Relaxed surfaces of TiRe2 (I4/mmm)

Miller indices refer to the conventional cell with roughly a = 3.1 Å, c = 9.4 Å. A slab's termination, or an adsorbate's site, needn't be the most stable one. Unless it was free, the lattice is the bulk crystal's, which may come from another functional.

A (110) slab (14 Re and 7 Ti atoms), relaxed in r2SCAN:
21
Lattice="4.3653 0 0 -2.1827 4.6874 0 0 0 27.796" pbc="T T F"
Ti 0 0 7.191
Re 2.183 1.644 7.475
Re 0 3.044 7.475
Ti 2.183 0 9.492
Re 0 1.565 9.546
Re 2.183 3.122 9.546
Ti 0 0 11.716
Re 2.183 1.579 11.724
Re 0 3.108 11.724
Ti 2.183 0 13.898
Re 0 1.576 13.898
Re 2.183 3.111 13.898
Ti 0 0 16.08
Re 2.183 1.579 16.072
Re 0 3.108 16.072
Re 0 1.565 18.25
Re 2.183 3.122 18.25
Ti 2.183 0 18.304
Re 2.183 1.644 20.321
Re 0 3.044 20.321
Ti 0 0 20.605

A (103) slab (14 Re and 7 Ti atoms), relaxed in r2SCAN:
21
Lattice="3.0868 0 0 -1.5434 6.5886 0 0 0 27.8985" pbc="T T F"
Ti 1.543 4.382 7.233
Re 1.543 0.028 7.509
Re 0 2.146 7.472
Ti 1.543 2.247 9.529
Re 0 4.439 9.554
Re 1.543 6.582 9.571
Re 1.543 4.444 11.741
Ti 1.543 0.071 11.755
Re 0 2.276 11.763
Re 1.543 2.298 13.931
Ti 0 4.5 13.949
Re 0 0.114 13.967
Re 1.543 0.136 16.135
Ti 0 2.341 16.143
Re 1.543 4.557 16.157
Re 1.543 2.419 18.328
Re 0 4.562 18.345
Ti 0 0.166 18.369
Re 1.543 0.267 20.427
Re 0 2.385 20.389
Ti 1.543 4.619 20.665

A (001) slab (12 Re and 6 Ti atoms), relaxed in r2SCAN:
18
Lattice="3.0868 0 0 0 6.1735 0 0 0 28.7623" pbc="T T F"
Ti 0 0 7.497
Re 1.543 1.546 8.976
Re 1.543 4.629 8.977
Re 0 3.087 10.444
Re 0 0 10.459
Ti 1.543 1.552 12.038
Ti 1.543 4.621 12.042
Re 0 0 13.615
Re 0 3.087 13.62
Re 1.543 1.543 15.142
Re 1.543 4.63 15.147
Ti 0 0.009 16.721
Ti 0 3.078 16.724
Re 1.543 1.544 18.318
Re 1.543 4.63 18.304
Re 0 0.002 19.785
Re 0 3.084 19.787
Ti 1.543 4.63 21.265

A (101) slab (10 Re and 5 Ti atoms), relaxed in r2SCAN with the first 5 atoms held:
15
Lattice="3.0868 0 0 -1.5434 4.935 0 0 0 28.3873" pbc="T T F"
Re 1.543 0.051 12.241
Ti 1.543 3.004 13.214
Re 0 1.022 14.186
Re 0 4.021 15.173
Ti 1.543 2.039 16.146
Ti 0 0.012 7.433
Re 0 3.037 8.39
Re 1.543 1.07 9.278
Ti 1.543 3.975 10.255
Re 0 1.968 11.281
Re 0 0.068 17.111
Re 0 3.07 18.08
Ti 1.543 1.05 19.104
Re 1.543 4.001 20.03
Re 0 2.153 20.767
